Trigonal Ba4HfSn3O12 from first principles

Ba4HfSn3O12 was modelled from Ba4HfRu3O12 (R-3m; itself a constructed crystal) by replacing Ru by Sn.

We optimised the atoms and lattice with plane-wave r2SCAN in VASP, keeping the symmetry. We then ran N12 (VASP) on the result. For comparison we relaxed it with PBEsol (VASP) and the machine-learned potential MACE-MPA-0.

Computing times, on virtual CPUs of a shared AMD EPYC server
Method | k-points | One run
r2SCAN (VASP) | 6×6×6 | 4.5 min on 16 CPUs
PBEsol (VASP) | 6×6×6 | 2.5 min on 16 CPUs
N12 (VASP) | 6×6×6 | 6.7 min on 4 CPUs
MACE-MPA-0 | n/a | under 1 s on 1 CPU
One run is the wall time to compute the 20-atom cell from scratch, at fixed geometry with those k-points, plus any analysis of its bands, orbitals and charges, which differs between methods.

N12 is a nonseparable gradient functional of the Minnesota family, fitted to molecules and solids. N12 typically makes a semiconductor's gap 0.9 eV too narrow.

Property | r2SCAN | PBEsol | MACE-MPA-0 | N12
Band gap (eV) | 4.20 | 3.44 | n/a | 3.50
Formation energy (eV/atom) | −2.754 | −2.580 | −2.594 | n/a
Volume per atom (Å³) | 15.18 | 14.99 | 15.66 | n/a
Harmonic-mean electron mass (m_e) | 0.378 | 0.354 | n/a | n/a
Harmonic-mean hole mass (m_e) | 1.74 | 1.62 | n/a | n/a

In r2SCAN the gap is direct; the valence edge is mainly O p; the conduction edge is mainly Sn s, O s and O p.

At 0 K, MACE-MPA-0 finds it unstable, with imaginary vibration at the zone centre (down to 66i cm⁻¹).

data_Ba4HfSn3O12
_symmetry_space_group_name_H-M 'R-3m'
_symmetry_Int_Tables_number 166
_cell_length_a 5.935
_cell_length_b 5.935
_cell_length_c 29.866
_cell_angle_alpha 90
_cell_angle_beta 90
_cell_angle_gamma 120
loop_
_atom_site_label
_atom_site_fract_x
_atom_site_fract_y
_atom_site_fract_z
O1 0.0241 0.512 0.1221
O2 0.1637 0.3274 0.0398
Sn1 0 0 0.5
Sn2 0 0 0.4067
Ba1 0 0 0.1286
Ba2 0 0 0.2819
Hf1 0 0 0